Relaxed point defects in Ca2IP (R-3m)

Each is one defect in a periodic cell, named by the atoms that it adds and removes. Nearby atoms may have rearranged, and its site needn't be the most stable one. Unless it was free, the lattice is the bulk crystal's, which may come from another functional.

I in place of one Ca atom (Ca23I13P12, charge -2, atomic moments summing to 0.5 μB), relaxed in r2SCAN:
48
Lattice="-8.6 2.4826 -7.425 -2.15 -8.6891 -7.425 -10.75 1.2413 7.425" pbc="T T T"
Ca -12.904 -5.133 -12.533
P -10.765 -3.415 -11.929
Ca -12.71 -2.614 -9.85
Ca -8.771 -2.575 -9.881
Ca -6.551 -6.258 -9.694
I -10.715 -5.087 -9.597
I -10.756 -1.367 -7.481
I -6.463 -1.283 -7.451
I -17.253 -4.97 -7.432
I -15.063 -1.272 -7.431
I -8.614 2.399 -7.439
I -13.221 -4.976 -7.101
I -8.291 -5 -7.076
Ca -13 -0.113 -5.163
Ca -8.588 -7.474 -5.071
Ca -19.375 -3.885 -5.116
Ca -10.752 -3.77 -5.109
Ca -15.127 -3.767 -5.007
Ca -6.366 -3.742 -5.027
Ca -8.584 0.013 -5.035
P -10.89 1.071 -3.88
P -6.335 1.107 -3.814
P -17.291 -2.511 -3.711
P -12.935 -2.532 -3.67
P -8.582 -2.519 -3.69
P -15.076 1.201 -3.687
P -6.38 -6.262 -3.646
P -15.05 -6.241 -3.604
P -10.724 -6.22 -3.641
P -4.255 -2.489 -3.65
Ca -8.552 -4.978 -2.273
Ca -15.12 -1.285 -2.296
Ca -10.734 -1.235 -2.343
Ca -6.454 -1.209 -2.296
Ca -17.19 2.442 -2.261
Ca -12.812 2.409 -2.348
Ca -12.894 -4.968 -2.233
Ca -2.144 -1.257 -2.234
I -15.037 -3.697 -0.076
I -10.701 -3.689 -0.075
I -12.901 0.073 -0.078
I -4.319 -0.055 0.01
I -8.598 -0.027 0.083
Ca -12.891 -2.134 2.148
Ca -8.64 -2.477 2.294
Ca -14.994 1.207 2.303
Ca -10.719 1.278 2.367
P -10.752 -1.217 3.74

P in place of one I atom (Ca24I11P13, charge -1, atomic moments summing to 0.4 μB), relaxed in r2SCAN:
48
Lattice="-8.6 2.4826 -7.425 -2.15 -8.6891 -7.425 -10.75 1.2413 7.425" pbc="T T T"
P -10.753 -3.73 -11.192
Ca -10.744 -6.205 -9.787
Ca -6.493 -6.189 -9.782
Ca -12.895 -2.511 -9.783
Ca -8.6 -2.535 -9.78
I -17.125 -4.96 -7.434
I -12.89 -4.988 -7.43
I -8.603 -4.969 -7.449
I -10.789 -1.306 -7.426
Ca -4.191 -7.554 -5.275
Ca -19.48 -3.801 -5.329
Ca -8.64 0.147 -5.279
Ca -8.613 -7.48 -5.093
Ca -15.027 -3.744 -5.075
Ca -10.78 -3.727 -5.091
Ca -6.416 -3.709 -5.127
Ca -12.937 -0.026 -5.077
P -6.424 -6.216 -3.781
P -17.222 -2.5 -3.771
P -8.591 -2.46 -3.783
P -6.456 1.236 -3.77
P -15.038 -6.208 -3.666
P -10.726 -6.199 -3.722
P -12.903 -2.51 -3.655
P -4.272 -2.471 -3.667
P -15.07 1.245 -3.656
P -10.768 1.229 -3.715
Ca -8.557 -4.944 -2.36
Ca -6.466 -1.227 -2.362
Ca -15.078 -1.262 -2.311
Ca -10.714 -1.244 -2.346
Ca -12.881 2.509 -2.345
Ca -12.854 -5.116 -2.157
Ca -17.303 2.585 -2.16
Ca -2.014 -1.171 -2.108
I -15.041 -3.729 -0.01
I -10.702 -3.668 -0.013
I -6.448 -3.723 -0.005
I -17.202 0 -0.004
I -12.893 0.001 0.011
I -8.603 0.016 -0.009
I -4.365 -0.01 -0.002
Ca -8.601 -2.459 2.348
Ca -12.894 -2.435 2.343
Ca -15.001 1.218 2.345
Ca -10.749 1.235 2.35
P -10.741 -1.24 3.756
P -10.748 1.239 7.419

P in place of one Ca atom (Ca23I12P13, charge +3), relaxed in r2SCAN:
48
Lattice="-8.6 2.4826 -7.425 -2.15 -8.6891 -7.425 -10.75 1.2413 7.425" pbc="T T T"
P -10.752 -4.118 -10.992
P -10.756 -6.208 -10.814
Ca -6.417 -6.094 -9.62
Ca -13.018 -2.515 -9.639
Ca -8.484 -2.512 -9.62
I -17.223 -5 -7.365
I -12.945 -4.947 -7.383
I -8.549 -4.933 -7.397
I -15.113 -1.278 -7.423
I -10.786 -1.259 -7.426
I -8.614 2.477 -7.359
Ca -4.471 -7.37 -5.265
Ca -8.62 -0.183 -5.266
Ca -8.655 -7.436 -5.151
Ca -10.77 -3.773 -5.152
Ca -19.178 -3.627 -5.234
Ca -13.046 -0.084 -5.213
Ca -14.999 -3.741 -5.099
Ca -6.476 -3.739 -5.146
P -15.131 -6.204 -3.654
P -10.78 -6.222 -3.682
P -6.46 -6.204 -3.714
P -17.171 -2.466 -3.687
P -8.605 -2.489 -3.715
P -4.315 -2.491 -3.679
P -12.836 -2.42 -3.683
P -14.962 1.268 -3.684
P -10.417 1.436 -3.58
P -6.795 1.438 -3.561
Ca -12.898 -4.961 -2.289
Ca -8.642 -4.989 -2.309
Ca -14.994 -1.208 -2.291
Ca -17.195 2.484 -2.287
Ca -10.66 -1.309 -2.22
Ca -6.536 -1.326 -2.214
Ca -2.149 -1.239 -2.24
Ca -12.913 2.599 -2.22
I -12.851 0.03 -0.014
I -8.613 -0.049 0.046
I -4.336 -0.024 0.003
I -14.981 -3.694 0.051
I -10.792 -3.729 0.06
I -17.14 0.042 0.054
Ca -8.589 -2.43 2.325
Ca -12.899 -2.335 2.262
Ca -14.917 1.166 2.258
Ca -10.75 1.241 2.325
P -10.788 -1.312 3.772

P in place of one Ca atom (Ca23I12P13, charge -1), loosely relaxed in r2SCAN:
48
Lattice="-8.6 2.4826 -7.425 -2.15 -8.6891 -7.425 -10.75 1.2413 7.425" pbc="T T T"
P -10.896 -3.776 -11.11
P -10.982 -6.058 -10.681
Ca -6.435 -6.234 -9.729
Ca -8.622 -2.556 -9.694
Ca -12.96 -2.505 -9.665
I -17.228 -4.943 -7.424
I -8.556 -4.924 -7.374
I -15.043 -1.223 -7.396
I -10.74 -1.205 -7.392
I -12.95 -4.927 -7.345
Ca -4.363 -7.393 -5.228
Ca -8.631 -7.417 -5.147
Ca -15.028 -3.729 -5.104
Ca -10.739 -3.69 -5.137
Ca -6.482 -3.688 -5.126
Ca -12.878 0.064 -5.106
Ca -19.469 -3.904 -5.005
Ca -8.506 0.191 -5.014
P -14.98 -6.209 -3.69
P -10.743 -6.186 -3.698
P -6.479 -6.176 -3.725
P -17.233 -2.501 -3.721
P -4.269 -2.544 -3.702
P -12.864 -2.401 -3.687
P -8.61 -2.419 -3.704
P -6.203 1.08 -3.728
P -15.03 1.268 -3.704
P -10.759 1.412 -3.674
Ca -12.867 -4.922 -2.311
Ca -8.609 -4.918 -2.306
Ca -2.146 -1.263 -2.313
Ca -15.072 -1.219 -2.325
Ca -10.684 -1.161 -2.261
Ca -6.416 -1.24 -2.293
Ca -17.196 2.485 -2.31
Ca -12.919 2.586 -2.248
I -12.909 -7.432 -0.029
I -15.034 -3.686 -0.025
I -10.759 -3.747 0.014
I -17.19 0.028 -0.021
I -12.876 -0.017 0.002
I -4.302 0 0.007
I -8.596 -0.034 0.067
Ca -12.913 -2.529 2.299
Ca -8.612 -2.48 2.301
Ca -14.928 1.179 2.266
Ca -10.717 1.235 2.298
P -10.765 -1.295 3.733

P in place of one Ca atom (Ca23I12P13, charge -3), relaxed in r2SCAN:
48
Lattice="-8.6 2.4826 -7.425 -2.15 -8.6891 -7.425 -10.75 1.2413 7.425" pbc="T T T"
I -10.807 -6.185 -14.782
Ca -12.879 -4.963 -12.37
P -10.854 -3.53 -11.146
P -9.433 -6.938 -10.189
Ca -6.654 -6.322 -9.836
Ca -12.912 -2.451 -9.696
Ca -8.693 -2.548 -9.696
I -17.174 -4.935 -7.507
I -4.343 -4.965 -7.445
I -10.78 -1.203 -7.386
I -12.951 -4.943 -7.344
I -8.58 -4.835 -7.219
Ca -8.648 -7.408 -5.116
Ca -15.106 -3.781 -5.104
Ca -10.765 -3.689 -5.092
Ca -6.482 -3.633 -5.076
Ca -13.049 -0.031 -5.145
Ca -19.573 -3.774 -4.902
Ca -8.678 0.243 -4.857
P -6.057 1.014 -4.388
P -11.044 1.216 -3.794
P -14.999 -6.23 -3.673
P -6.498 -6.15 -3.693
P -17.271 -2.512 -3.725
P -12.96 -2.495 -3.687
P -4.293 -2.462 -3.685
P -8.631 -2.4 -3.659
P -15.141 1.25 -3.691
P -10.754 -6.167 -3.633
Ca -6.454 -0.981 -2.396
Ca -12.93 -4.938 -2.258
Ca -8.604 -4.896 -2.276
Ca -15.144 -1.272 -2.32
Ca -2.175 -1.241 -2.26
Ca -10.771 -1.139 -2.328
Ca -12.948 2.519 -2.316
Ca -17.217 2.492 -2.243
I -12.825 -0.05 -0.073
I -17.182 -0.037 -0.091
I -10.788 -3.749 0.022
I -6.51 -3.702 0.002
I -4.345 0.032 -0.023
I -8.678 -0.08 0.184
Ca -14.725 1.07 2.132
Ca -8.688 -2.477 2.342
Ca -12.921 -2.44 2.313
Ca -10.696 1.26 2.352
P -10.775 -1.217 3.792

P in place of one Ca atom (Ca23I12P13, charge +2, atomic moments summing to 0.4 μB), relaxed in r2SCAN:
48
Lattice="-8.6 2.4826 -7.425 -2.15 -8.6891 -7.425 -10.75 1.2413 7.425" pbc="T T T"
P -10.751 -4.071 -11.049
P -10.757 -6.208 -10.574
Ca -12.974 -2.53 -9.657
Ca -6.461 -6.117 -9.648
Ca -8.529 -2.537 -9.647
I -17.213 -4.988 -7.39
I -12.941 -4.948 -7.365
I -8.557 -4.941 -7.382
I -15.078 -1.263 -7.42
I -10.771 -1.252 -7.425
I -8.608 2.477 -7.386
Ca -4.404 -7.396 -5.235
Ca -19.243 -3.664 -5.222
Ca -8.608 -0.112 -5.233
Ca -12.967 -0.039 -5.179
Ca -8.642 -7.441 -5.137
Ca -10.766 -3.761 -5.138
Ca -15.007 -3.732 -5.1
Ca -6.478 -3.738 -5.137
P -15.133 -6.207 -3.663
P -10.779 -6.223 -3.683
P -6.45 -6.211 -3.712
P -17.186 -2.473 -3.702
P -8.605 -2.477 -3.713
P -4.317 -2.492 -3.686
P -12.84 -2.414 -3.684
P -14.96 1.26 -3.686
P -10.454 1.415 -3.635
P -6.753 1.415 -3.62
Ca -12.903 -4.952 -2.3
Ca -8.628 -4.979 -2.311
Ca -15.011 -1.218 -2.299
Ca -2.157 -1.245 -2.259
Ca -17.189 2.474 -2.3
Ca -10.663 -1.264 -2.23
Ca -6.53 -1.283 -2.232
Ca -12.875 2.57 -2.23
I -15.002 -3.699 0.031
I -10.779 -3.729 0.037
I -17.157 0.031 0.032
I -12.882 0.007 0.011
I -4.327 -0.011 -0.001
I -8.612 -0.045 0.06
Ca -12.911 -2.408 2.282
Ca -8.585 -2.44 2.324
Ca -14.99 1.195 2.279
Ca -10.763 1.234 2.321
P -10.791 -1.312 3.761

P in place of one Ca atom (Ca23I12P13, charge -2, atomic moments summing to 0.4 μB), loosely relaxed in r2SCAN:
48
Lattice="-8.6 2.4826 -7.425 -2.15 -8.6891 -7.425 -10.75 1.2413 7.425" pbc="T T T"
I -10.798 -6.194 -14.787
P -10.819 -3.567 -11.159
P -9.479 -6.906 -10.145
Ca -6.609 -6.231 -9.806
Ca -12.903 -2.472 -9.701
Ca -8.683 -2.531 -9.69
I -17.185 -4.946 -7.482
I -4.342 -4.967 -7.44
I -10.782 -1.209 -7.394
I -12.951 -4.945 -7.35
I -8.56 -4.839 -7.228
Ca -8.645 -7.415 -5.105
Ca -15.086 -3.755 -5.116
Ca -10.783 -3.712 -5.1
Ca -6.472 -3.669 -5.081
Ca -13.022 -0.023 -5.134
Ca -4.269 -7.451 -4.97
Ca -19.503 -3.681 -4.985
Ca -8.72 0.103 -4.981
P -6.153 1.065 -4.327
P -10.958 1.208 -3.8
P -15.046 -6.215 -3.673
P -6.482 -6.17 -3.689
P -17.253 -2.488 -3.717
P -12.949 -2.489 -3.683
P -8.636 -2.433 -3.673
P -4.315 -2.45 -3.677
P -15.113 1.253 -3.68
P -10.766 -6.174 -3.637
Ca -6.512 -1.061 -2.376
Ca -12.935 -4.939 -2.262
Ca -8.603 -4.925 -2.275
Ca -15.116 -1.256 -2.306
Ca -10.765 -1.154 -2.316
Ca -2.183 -1.231 -2.254
Ca -17.216 2.494 -2.25
Ca -12.908 2.508 -2.312
I -17.193 -0.013 -0.056
I -12.848 -0.04 -0.051
I -10.784 -3.742 0.016
I -6.498 -3.693 -0.004
I -4.385 0.049 -0.047
I -8.682 -0.087 0.18
Ca -14.779 1.089 2.153
Ca -8.674 -2.457 2.347
Ca -12.925 -2.441 2.322
Ca -10.716 1.262 2.351
P -10.785 -1.214 3.793

Ca in place of one I atom (Ca25I11P12, charge +1), relaxed in r2SCAN:
48
Lattice="-8.6 2.4826 -7.425 -2.15 -8.6891 -7.425 -10.75 1.2413 7.425" pbc="T T T"
P -10.752 -3.685 -11.107
Ca -12.942 -2.479 -9.764
Ca -10.752 -6.174 -9.697
Ca -6.438 -6.154 -9.719
Ca -8.593 -2.507 -9.708
Ca -8.609 1.435 -8.012
I -17.181 -4.967 -7.428
I -12.878 -4.935 -7.411
I -8.616 -4.936 -7.43
I -15.026 -1.233 -7.423
I -10.679 -1.126 -7.43
Ca -4.239 -7.463 -5.156
Ca -8.553 -7.428 -5.195
Ca -6.536 -3.785 -5.154
Ca -19.412 -3.739 -5.133
Ca -15.053 -3.687 -5.137
Ca -10.743 -3.74 -5.085
Ca -12.819 -0.035 -5.144
Ca -8.583 -0.079 -4.866
P -4.421 -2.507 -3.846
P -14.95 1.2 -3.831
P -15.081 -6.164 -3.735
P -10.726 -6.206 -3.698
P -6.443 -6.242 -3.735
P -17.219 -2.453 -3.727
P -12.883 -2.498 -3.711
P -10.728 1.235 -3.675
P -8.614 -2.539 -3.626
P -6.437 1.248 -3.639
Ca -2.523 -1.181 -2.499
Ca -16.827 2.513 -2.459
Ca -12.904 -4.952 -2.266
Ca -8.572 -5.007 -2.267
Ca -6.463 -1.272 -2.258
Ca -15.022 -1.248 -2.331
Ca -12.854 2.474 -2.317
Ca -10.779 -1.261 -2.237
I -15.053 -3.697 -0.007
I -12.912 0.014 0.038
I -4.3 0.005 -0.029
I -17.263 0.126 -0.001
I -10.757 -3.701 0.063
I -8.632 0.008 0.054
Ca -12.894 -2.469 2.339
Ca -8.63 -2.465 2.33
Ca -15.123 1.306 2.252
Ca -10.754 1.262 2.385
P -10.756 -1.106 4.039

Ca in place of one I atom (Ca25I11P12, charge +2, atomic moments summing to 0.2 μB), relaxed in r2SCAN:
48
Lattice="-8.6 2.4826 -7.425 -2.15 -8.6891 -7.425 -10.75 1.2413 7.425" pbc="T T T"
Ca -10.728 -6.198 -13.085
P -10.751 -3.851 -11.429
Ca -6.449 -6.214 -9.787
Ca -12.888 -2.483 -9.774
Ca -8.6 -2.484 -9.788
Ca -10.739 -6.206 -9.744
I -12.874 -4.974 -7.508
I -8.604 -4.972 -7.484
I -10.743 -1.29 -7.521
I -17.182 -4.991 -7.438
Ca -4.737 -7.219 -5.195
Ca -18.9 -3.469 -5.172
Ca -8.616 -0.5 -5.194
Ca -12.919 -0.017 -5.216
Ca -8.681 -7.43 -5.113
Ca -10.769 -3.809 -5.112
Ca -14.971 -3.694 -5.136
Ca -6.475 -3.743 -5.111
P -10.631 1.304 -4.029
P -6.557 1.297 -4.007
P -15.077 -6.197 -3.756
P -10.806 -6.244 -3.685
P -12.846 -2.464 -3.728
P -4.3 -2.487 -3.749
P -15.001 1.272 -3.728
P -6.565 -6.16 -3.617
P -8.613 -2.612 -3.615
P -17.057 -2.405 -3.622
Ca -6.442 -1.235 -2.352
Ca -2.13 -1.233 -2.351
Ca -12.859 2.472 -2.35
Ca -12.933 -4.977 -2.304
Ca -14.934 -1.179 -2.281
Ca -10.737 -1.21 -2.349
Ca -17.222 2.451 -2.304
Ca -8.694 -5.025 -2.195
I -12.843 0.032 -0.06
I -8.597 0.016 -0.08
I -4.341 0.021 -0.093
I -15.077 -3.726 -0.042
I -10.759 -3.704 -0.013
I -6.44 -3.717 -0.024
I -17.216 -0.031 -0.041
Ca -12.906 -2.47 2.221
Ca -15.039 1.224 2.22
Ca -8.532 -2.435 2.29
Ca -10.768 1.227 2.29
P -10.753 -1.275 3.668

Ca in place of one P atom (Ca25I12P11, charge +1, atomic moments summing to 0.6 μB), relaxed in r2SCAN:
48
Lattice="-8.6 2.4826 -7.425 -2.15 -8.6891 -7.425 -10.75 1.2413 7.425" pbc="T T T"
I -10.73 -6.208 -14.782
P -10.702 -3.678 -11.104
Ca -6.411 -6.137 -9.765
Ca -8.539 -2.438 -9.776
Ca -10.72 -6.167 -9.691
Ca -12.845 -2.425 -9.675
I -8.522 -4.914 -7.511
I -10.696 -1.189 -7.454
I -17.135 -4.992 -7.372
I -12.857 -5.034 -7.351
I -4.35 -4.954 -7.392
I -6.481 -1.376 -7.316
Ca -8.204 -7.415 -5.303
Ca -14.984 -3.696 -5.183
Ca -10.632 -3.551 -5.222
Ca -4.226 -7.435 -5.076
Ca -19.36 -3.719 -5.145
Ca -6.419 -3.719 -5.051
Ca -12.855 0.05 -5.145
Ca -8.593 0.034 -5.067
Ca -11.369 -6.981 -4.148
P -14.916 -6.187 -3.752
P -17.201 -2.452 -3.822
P -12.859 -2.46 -3.756
P -6.364 -6.17 -3.65
P -8.562 -2.465 -3.661
P -4.221 -2.435 -3.708
P -10.735 1.263 -3.67
P -6.432 1.27 -3.667
P -15.076 1.368 -3.748
Ca -15.108 -1.26 -2.476
Ca -8.632 -5.004 -2.335
Ca -10.728 -1.237 -2.311
Ca -6.41 -1.234 -2.266
Ca -2.072 -1.186 -2.292
Ca -12.877 2.517 -2.304
Ca -13.007 -4.775 -2.115
Ca -17.067 2.17 -1.897
I -13.222 -0.188 -0.289
I -4.187 0.001 -0.066
I -10.75 -3.673 0.018
I -6.431 -3.691 -0.014
I -8.659 0.143 0.125
Ca -11.556 0.938 1.769
Ca -8.566 -2.405 2.231
Ca -12.889 -2.517 2.322
Ca -15.13 1.277 2.35
P -10.636 -1.015 3.649

Ca in place of one P atom (Ca25I12P11, charge +3), loosely relaxed in r2SCAN:
48
Lattice="-8.6 2.4826 -7.425 -2.15 -8.6891 -7.425 -10.75 1.2413 7.425" pbc="T T T"
P -10.689 -3.636 -11.095
Ca -10.772 -6.145 -9.699
Ca -6.533 -6.116 -9.708
Ca -12.792 -2.375 -9.659
Ca -8.59 -2.412 -9.748
I -12.899 -4.951 -7.368
I -8.621 -4.991 -7.352
I -4.318 -4.994 -7.426
I -17.197 -4.943 -7.414
I -10.675 -1.204 -7.423
I -6.498 -1.446 -7.306
Ca -7.827 -7.411 -5.401
Ca -15.098 -3.646 -5.157
Ca -4.141 -7.394 -5.07
Ca -19.371 -3.693 -5.114
Ca -10.738 -3.613 -5.146
Ca -12.89 0.038 -5.124
Ca -8.645 0.029 -5.06
Ca -6.391 -3.707 -5.039
P -15.175 1.506 -3.779
P -15.161 -6.102 -3.7
P -12.918 -2.457 -3.745
P -8.603 -2.49 -3.683
P -17.233 -2.405 -3.729
P -4.227 -2.419 -3.717
P -10.792 1.287 -3.695
P -6.518 1.288 -3.67
P -6.313 -6.137 -3.608
Ca -15.087 -1.243 -2.384
Ca -12.985 -4.908 -2.318
Ca -8.531 -4.925 -2.282
Ca -10.767 -1.23 -2.309
Ca -6.438 -1.22 -2.297
Ca -2.095 -1.164 -2.334
Ca -12.879 2.543 -2.271
Ca -17.175 2.14 -1.739
I -13.12 -0.074 -0.179
I -4.118 -0.089 -0.127
I -12.859 -7.414 -0.013
I -10.77 -3.714 -0.04
I -6.426 -3.674 0.005
I -8.63 0.053 -0.038
Ca -11.501 1.275 1.958
Ca -8.609 -2.525 2.195
Ca -12.901 -2.471 2.277
Ca -15.201 1.301 2.362
Ca -8.601 0.942 2.956
P -10.605 -0.971 3.623

Ca in place of one P atom (Ca25I12P11, charge +5), loosely relaxed in r2SCAN:
48
Lattice="-8.6 2.4826 -7.425 -2.15 -8.6891 -7.425 -10.75 1.2413 7.425" pbc="T T T"
P -10.665 -3.633 -11.065
Ca -8.57 -2.406 -9.754
Ca -10.784 -6.158 -9.666
Ca -6.596 -6.107 -9.666
Ca -12.721 -2.304 -9.675
I -17.195 -4.924 -7.463
I -10.637 -1.118 -7.473
I -14.867 -1.215 -7.353
I -4.442 -4.951 -7.343
I -6.536 -1.442 -7.326
I -8.712 -5.123 -7.15
I -12.724 -5.246 -7.051
Ca -7.63 -7.443 -5.341
Ca -10.744 -3.326 -5.269
Ca -19.381 -3.698 -5.121
Ca -15.096 -3.688 -5.148
Ca -12.884 0.076 -5.111
Ca -8.644 0.061 -5.052
Ca -4.102 -7.373 -5.038
Ca -6.393 -3.693 -5.034
P -4.17 -2.378 -3.783
P -15.219 1.607 -3.843
P -12.931 -2.459 -3.746
P -8.616 -2.515 -3.681
P -17.243 -2.419 -3.74
P -10.81 1.315 -3.693
P -6.539 1.305 -3.661
P -15.196 -6.076 -3.62
P -6.272 -6.093 -3.503
Ca -15.134 -1.224 -2.424
Ca -10.797 -1.22 -2.316
Ca -6.372 -1.205 -2.335
Ca -2.087 -1.153 -2.303
Ca -12.862 2.556 -2.217
Ca -8.271 -4.761 -2.073
Ca -13.253 -4.738 -2.129
Ca -17.18 2.107 -1.813
I -13.179 -0.111 -0.278
I -8.575 -0.183 -0.246
I -12.813 -7.361 -0.1
I -10.783 -3.772 -0.111
I -4.095 -0.102 -0.147
Ca -11.803 1.101 2.033
Ca -8.614 -2.611 2.126
Ca -12.899 -2.514 2.236
Ca -15.266 1.354 2.341
Ca -8.642 0.776 2.548
P -10.575 -0.937 3.56

Ca in place of one P atom (Ca25I12P11, charge -1), loosely relaxed in r2SCAN:
48
Lattice="-8.6 2.4826 -7.425 -2.15 -8.6891 -7.425 -10.75 1.2413 7.425" pbc="T T T"
I -10.738 -6.197 -14.799
P -10.757 -3.721 -11.135
Ca -6.469 -6.184 -9.77
Ca -8.598 -2.528 -9.766
Ca -10.737 -6.197 -9.716
Ca -12.896 -2.478 -9.74
I -8.613 -4.976 -7.465
I -17.243 -4.94 -7.453
I -10.702 -1.112 -7.501
I -12.87 -4.978 -7.415
I -4.405 -4.96 -7.38
I -6.501 -1.375 -7.35
I -14.892 -1.158 -7.349
Ca -8.296 -7.628 -5.37
Ca -10.748 -3.371 -5.357
Ca -4.291 -7.47 -5.079
Ca -6.492 -3.765 -5.077
Ca -19.372 -3.733 -5.135
Ca -15.024 -3.72 -5.141
Ca -12.872 0.029 -5.067
Ca -8.609 0.042 -5.09
P -15.041 -6.191 -3.761
P -17.201 -2.483 -3.768
Ca -10.617 -6.219 -3.69
P -6.506 -6.221 -3.67
P -12.888 -2.493 -3.717
P -8.644 -2.511 -3.696
P -4.302 -2.488 -3.715
P -10.756 1.24 -3.656
P -6.452 1.237 -3.719
P -15.082 1.272 -3.703
Ca -15.086 -1.263 -2.351
Ca -2.107 -1.201 -2.363
Ca -10.767 -1.257 -2.266
Ca -6.44 -1.221 -2.318
Ca -12.933 2.48 -2.278
Ca -13.156 -4.835 -2.122
Ca -17.248 2.116 -2.063
Ca -8.275 -4.728 -2.028
I -13.034 -0.064 -0.054
I -4.17 -0.027 -0.077
I -10.761 -3.702 0.012
I -8.586 -0.03 -0.013
Ca -11.029 1.065 2.086
Ca -12.918 -2.505 2.301
Ca -8.592 -2.474 2.267
Ca -15.066 1.229 2.307
P -10.72 -1.229 3.681

Ca in place of one P atom (Ca25I12P11, charge +2, atomic moments summing to 0.3 μB), relaxed in r2SCAN:
48
Lattice="-8.6 2.4826 -7.425 -2.15 -8.6891 -7.425 -10.75 1.2413 7.425" pbc="T T T"
P -10.704 -3.685 -11.098
Ca -6.42 -6.134 -9.756
Ca -8.545 -2.445 -9.768
Ca -10.726 -6.169 -9.679
Ca -12.837 -2.416 -9.677
I -8.526 -4.913 -7.491
I -10.686 -1.187 -7.452
I -17.138 -4.99 -7.372
I -4.354 -4.96 -7.386
I -12.846 -5.057 -7.307
I -6.483 -1.391 -7.311
Ca -8.187 -7.417 -5.306
Ca -15.001 -3.697 -5.192
Ca -10.627 -3.536 -5.204
Ca -12.855 0.058 -5.15
Ca -4.228 -7.43 -5.076
Ca -19.362 -3.718 -5.143
Ca -6.418 -3.717 -5.051
Ca -8.591 0.035 -5.065
Ca -11.376 -7.044 -4.174
P -12.861 -2.453 -3.766
P -17.207 -2.448 -3.819
P -15.075 1.37 -3.759
P -14.916 -6.179 -3.746
P -8.555 -2.459 -3.655
P -4.205 -2.423 -3.726
P -10.735 1.269 -3.676
P -6.439 1.278 -3.66
P -6.364 -6.166 -3.644
Ca -15.108 -1.256 -2.487
Ca -8.625 -4.994 -2.332
Ca -10.715 -1.222 -2.302
Ca -6.4 -1.227 -2.267
Ca -2.075 -1.188 -2.28
Ca -12.867 2.527 -2.292
Ca -13.023 -4.731 -2.127
Ca -17.042 2.129 -1.888
I -13.221 -0.189 -0.318
I -4.179 -0.001 -0.068
I -12.843 -7.415 -0.002
I -10.75 -3.672 0.007
I -6.426 -3.69 -0.022
I -8.665 0.148 0.136
Ca -11.602 0.9 1.794
Ca -8.576 -2.412 2.219
Ca -12.898 -2.54 2.315
Ca -15.152 1.288 2.349
P -10.636 -1.025 3.656

Ca in place of one P atom (Ca25I12P11, charge +4, atomic moments summing to 0.2 μB), loosely relaxed in r2SCAN:
48
Lattice="-8.6 2.4826 -7.425 -2.15 -8.6891 -7.425 -10.75 1.2413 7.425" pbc="T T T"
P -10.686 -3.633 -11.094
Ca -10.77 -6.142 -9.701
Ca -6.54 -6.124 -9.706
Ca -12.774 -2.362 -9.657
Ca -8.589 -2.423 -9.747
I -4.357 -4.985 -7.404
I -17.207 -4.937 -7.441
I -10.659 -1.171 -7.437
I -12.865 -4.976 -7.319
I -8.661 -5.038 -7.28
I -6.519 -1.472 -7.298
Ca -7.76 -7.436 -5.396
Ca -15.094 -3.653 -5.165
Ca -10.737 -3.498 -5.199
Ca -4.132 -7.39 -5.063
Ca -19.375 -3.7 -5.119
Ca -12.88 0.049 -5.121
Ca -8.64 0.043 -5.054
Ca -6.394 -3.706 -5.03
P -15.185 1.527 -3.785
P -15.147 -6.1 -3.703
P -12.918 -2.456 -3.744
P -8.613 -2.494 -3.674
P -17.237 -2.418 -3.732
P -4.22 -2.415 -3.723
P -10.796 1.296 -3.694
P -6.515 1.29 -3.671
P -6.317 -6.126 -3.579
Ca -15.105 -1.244 -2.394
Ca -10.776 -1.22 -2.302
Ca -6.422 -1.21 -2.305
Ca -2.088 -1.163 -2.342
Ca -12.873 2.548 -2.253
Ca -8.426 -4.853 -2.189
Ca -13.089 -4.839 -2.247
Ca -17.18 2.094 -1.729
I -13.153 -0.087 -0.198
I -12.84 -7.393 -0.055
I -10.776 -3.728 -0.066
I -4.098 -0.094 -0.143
I -8.646 0.024 -0.072
I -6.389 -3.656 0.027
Ca -11.552 1.241 1.935
Ca -8.617 -2.568 2.179
Ca -12.913 -2.478 2.271
Ca -15.21 1.3 2.355
Ca -8.592 0.826 2.866
P -10.592 -0.955 3.607
